Relaxed structures from a DFT study of IrF adsorbed on Al/Ir-terminated IrAl(110)

They can include metastable forms and reference structures, such as a clean host or a free molecule. Learned potentials proposed many of the starting structures, and made any amorphous part.

A slab (Al32FIr33), relaxed in rev-vdW-DF2 with the first 32 atoms held:
66
Lattice="10.4141 0 0 -3.4714 9.8185 0 0 0 22.5" pbc="T T F"
Ir 0.868 1.227 6
Al 3.471 1.227 6
Ir 6.075 1.227 6
Al 8.678 1.227 6
Al 0 3.682 6
Ir 2.603 3.682 6
Al 5.207 3.682 6
Ir 7.81 3.682 6
Ir -0.868 6.136 6
Al 1.736 6.136 6
Ir 4.339 6.136 6
Al 6.943 6.136 6
Al -1.736 8.591 6
Ir 0.868 8.591 6
Al 3.471 8.591 6
Ir 6.075 8.591 6
Al 0 0 8.126
Ir 2.603 0 8.126
Al 5.207 0 8.126
Ir 7.81 0 8.126
Ir -0.868 2.455 8.126
Al 1.736 2.455 8.126
Ir 4.339 2.455 8.126
Al 6.943 2.455 8.126
Al -1.736 4.909 8.126
Ir 0.868 4.909 8.126
Al 3.471 4.909 8.126
Ir 6.075 4.909 8.126
Ir -2.603 7.364 8.126
Al 0 7.364 8.126
Ir 2.603 7.364 8.126
Al 5.207 7.364 8.126
Ir 0.906 1.2 10.213
Ir 6.083 1.239 10.193
Al 8.702 1.237 10.245
Al -0.002 3.656 10.245
Ir 2.603 3.682 10.199
Al 5.208 3.708 10.245
Ir 7.81 3.682 10.196
Ir -0.876 6.125 10.193
Al 6.918 6.127 10.245
Ir 4.3 6.164 10.213
Ir 0.867 8.591 10.206
Ir 6.074 8.591 10.199
Al 3.481 1.228 10.307
Al 1.726 6.136 10.307
Al -1.734 8.582 10.307
Al 3.468 8.601 10.307
Ir 7.899 0.067 12.262
Ir -0.843 2.437 12.268
Ir 4.371 2.562 12.262
Ir 0.834 4.803 12.262
Ir 6.048 4.928 12.268
Ir 7.72 7.298 12.262
Ir 2.541 7.407 12.34
Ir -0.809 9.776 12.339
Al 5.388 0.258 12.491
Al 1.769 2.384 12.511
Al 3.437 4.981 12.512
Al -0.183 7.107 12.489
Al 5.127 7.372 12.511
Al -3.394 9.811 12.511
Al 6.994 2.529 12.56
Al 8.625 4.836 12.56
Ir 0.865 8.593 14.002
F 0.867 8.596 15.886

A slab (Al32FIr33), relaxed in rev-vdW-DF2 with the first 32 atoms held:
66
Lattice="10.4141 0 0 -3.4714 9.8185 0 0 0 22.5" pbc="T T F"
Ir 0.868 1.227 6
Al 3.471 1.227 6
Ir 6.075 1.227 6
Al 8.678 1.227 6
Al 0 3.682 6
Ir 2.603 3.682 6
Al 5.207 3.682 6
Ir 7.81 3.682 6
Ir -0.868 6.136 6
Al 1.736 6.136 6
Ir 4.339 6.136 6
Al 6.943 6.136 6
Al -1.736 8.591 6
Ir 0.868 8.591 6
Al 3.471 8.591 6
Ir 6.075 8.591 6
Al 0 0 8.126
Ir 2.603 0 8.126
Al 5.207 0 8.126
Ir 7.81 0 8.126
Ir -0.868 2.455 8.126
Al 1.736 2.455 8.126
Ir 4.339 2.455 8.126
Al 6.943 2.455 8.126
Al -1.736 4.909 8.126
Ir 0.868 4.909 8.126
Al 3.471 4.909 8.126
Ir 6.075 4.909 8.126
Ir -2.603 7.364 8.126
Al 0 7.364 8.126
Ir 2.603 7.364 8.126
Al 5.207 7.364 8.126
Ir 0.866 1.224 10.197
Ir 6.077 1.235 10.196
Ir 2.576 3.708 10.239
Ir 7.804 3.677 10.196
Ir -0.855 6.109 10.209
Ir 4.306 6.154 10.239
Ir 0.898 8.588 10.209
Ir 6.078 8.594 10.197
Al 3.467 1.227 10.252
Al 8.678 1.228 10.262
Al -0.015 3.661 10.253
Al 5.198 3.688 10.284
Al 1.728 6.142 10.268
Al 6.941 6.141 10.252
Al -1.726 8.584 10.275
Al 3.486 8.612 10.253
Ir 2.605 0.016 12.269
Ir 7.807 0.008 12.267
Ir 4.322 2.414 12.266
Ir 9.538 2.455 12.267
Ir 6.108 4.939 12.266
Ir 7.795 7.357 12.269
Ir 0.811 4.968 12.357
Ir 2.529 7.397 12.357
Al 5.2 0.013 12.523
Al 1.717 2.439 12.491
Al 6.926 2.466 12.517
Al 8.664 4.911 12.523
Al 5.215 7.386 12.491
Al -3.468 9.816 12.527
Al 3.612 4.809 12.628
Al -0.083 7.422 12.555
Ir 2.144 5.848 14.252
F 2.418 5.654 16.11

A slab (Al32FIr33), relaxed in rev-vdW-DF2 with the first 32 atoms held:
66
Lattice="10.4141 0 0 -3.4714 9.8185 0 0 0 22.5" pbc="T T F"
Ir 0.868 1.227 6
Al 3.471 1.227 6
Ir 6.075 1.227 6
Al 8.678 1.227 6
Al 0 3.682 6
Ir 2.603 3.682 6
Al 5.207 3.682 6
Ir 7.81 3.682 6
Ir -0.868 6.136 6
Al 1.736 6.136 6
Ir 4.339 6.136 6
Al 6.943 6.136 6
Al -1.736 8.591 6
Ir 0.868 8.591 6
Al 3.471 8.591 6
Ir 6.075 8.591 6
Al 0 0 8.126
Ir 2.603 0 8.126
Al 5.207 0 8.126
Ir 7.81 0 8.126
Ir -0.868 2.455 8.126
Al 1.736 2.455 8.126
Ir 4.339 2.455 8.126
Al 6.943 2.455 8.126
Al -1.736 4.909 8.126
Ir 0.868 4.909 8.126
Al 3.471 4.909 8.126
Ir 6.075 4.909 8.126
Ir -2.603 7.364 8.126
Al 0 7.364 8.126
Ir 2.603 7.364 8.126
Al 5.207 7.364 8.126
Ir 0.861 1.223 10.196
Ir 6.048 1.253 10.239
Ir 2.616 3.655 10.209
Ir 7.777 3.699 10.239
Ir -0.865 6.139 10.198
Ir 4.369 6.134 10.209
Ir 0.866 8.587 10.197
Ir 6.077 8.599 10.196
Al 3.457 1.206 10.253
Al 8.669 1.234 10.284
Al -0.001 3.686 10.252
Al 5.199 3.688 10.268
Al 1.746 6.13 10.275
Al 6.957 6.157 10.253
Al -1.737 8.592 10.263
Al 3.467 8.591 10.252
Ir 2.595 0.001 12.267
Ir -0.835 2.484 12.267
Ir 0.853 4.902 12.27
Ir -2.607 7.371 12.268
Ir 2.605 7.38 12.27
Ir 4.323 9.778 12.267
Ir 4.282 2.514 12.357
Ir 6 4.943 12.357
Al 10.398 0.011 12.518
Al 1.721 2.457 12.523
Al -1.727 4.931 12.491
Al 0.003 7.362 12.527
Al 5.2 7.377 12.524
Al 1.717 9.804 12.491
Al 7.083 2.355 12.627
Al 3.389 4.969 12.557
Ir 5.615 3.393 14.253
F 5.892 3.196 16.11
